Orthorhombic Cr4AgZnTe4Se4 from first principles

Cr4AgZnTe4Se4 was modelled from Cr4AgZnS8 (F-43m; itself a constructed crystal) by replacing S by Te, then replacing 50% of the Te by Se in an ordered pattern.

The geometry is from r2SCAN (our DFT code, 500 eV cutoff) under symmetry constraints. Single-point runs followed with the hybrid HSE06 (our DFT code). Values from PBEsol (our DFT code) follow a separate relaxation.

Computing times, on virtual CPUs of a shared Intel Xeon server
Method | k-points | One run
r2SCAN (our DFT code) | 5×5×5 | 6 min on 12 CPUs
r2SCAN (VASP) | 5×5×5 | not given
PBEsol (our DFT code) | 5×5×5 | 3.4 min on 8 CPUs
r2SCAN+rVV10 (our DFT code) | 5×5×5 | 5.5 min on 4 CPUs
MS0 (VASP) | 5×5×5 | not given
HISS (our DFT code) | 3×3×3 | 10 min on 6 CPUs
HSE06 (our DFT code) | 5×5×5 | 16 min on 16 CPUs
PBEsol+DMFT (w2dynamics) | 6×6×6 | not given
One run is the wall time to compute the 14-atom cell from scratch, at fixed geometry with those k-points, plus any analysis of its bands, orbitals and charges, which differs between methods. DMFT's k-points and times are for primitive cells, which can have fewer atoms, and one run covers its bands and all the iterations of its loop.

HSE06 tends to make a metal's bands too wide and its moments too large, so a GGA is often nearer to measurement. The density of states is a broadened average over interpolated bands, and can be 20% or more from the value at the Fermi level itself. Bulk Cr4AgZnTe4Se4 was computed with parallel spins. At its relaxed geometry under PBEsol, one antiparallel start ends about 75 meV per magnetic atom higher, and no other order was tried.

The crystal is orthorhombic (Imm2). Its primitive cell in extended XYZ format, in Å:
14
Lattice="0 5.5104 5.5104 5.5627 0.0262 5.4842 5.5627 5.4842 0.0262" pbc="T T T"
Se 4.397 6.726 4.295
Se 4.397 4.295 6.726
Se 3.909 1.592 3.918
Se 3.909 3.918 1.592
Te 6.934 6.86 6.86
Te 6.934 4.161 4.161
Te 1.457 1.415 1.415
Te 1.457 4.095 4.095
Cr 6.964 4.132 6.889
Cr 6.964 6.889 4.132
Cr 4.16 4.119 4.119
Cr 4.16 6.902 6.902
Zn 8.714 8.266 8.266
Ag 10.742 5.51 5.51

At 0 K, the machine-learned potential PET-OMat-S finds no imaginary vibration at the zone centre. Its r2SCAN energy of mixing from Cr4AgZnTe8 and Cr4AgZnSe8 in the F-43m structure is +21 meV/atom.

Method | Formation energy (eV/atom) | Spin moment per atom (μB) | Volume per atom (Å³) | Density of states within 0.4 eV of E_F (states/eV per atom)
r2SCAN | −0.577 | 0.82 | 23.90 | 0.25
HSE06 | n/a | 0.81 | n/a | 0.20
PBEsol | −0.293 | 0.80 | 22.78 | 0.28

It has no band gap in r2SCAN. It has none in HSE06 either. Dynamical mean-field theory (PBEsol+DMFT in w2dynamics; U = 4.5 eV and J = 0.7 eV on Cr d; a static U of 3 eV on Se p and 2 eV on Te p) describes the paramagnet at 600 K. Such results depend on U and J, and some true Mott insulators stay metals. The paramagnet is a bad metal, in which d electrons of Cr scatter too strongly to form quasiparticles, so it has no mass enhancement. It has unscreened d moments of up to 3.4 μB.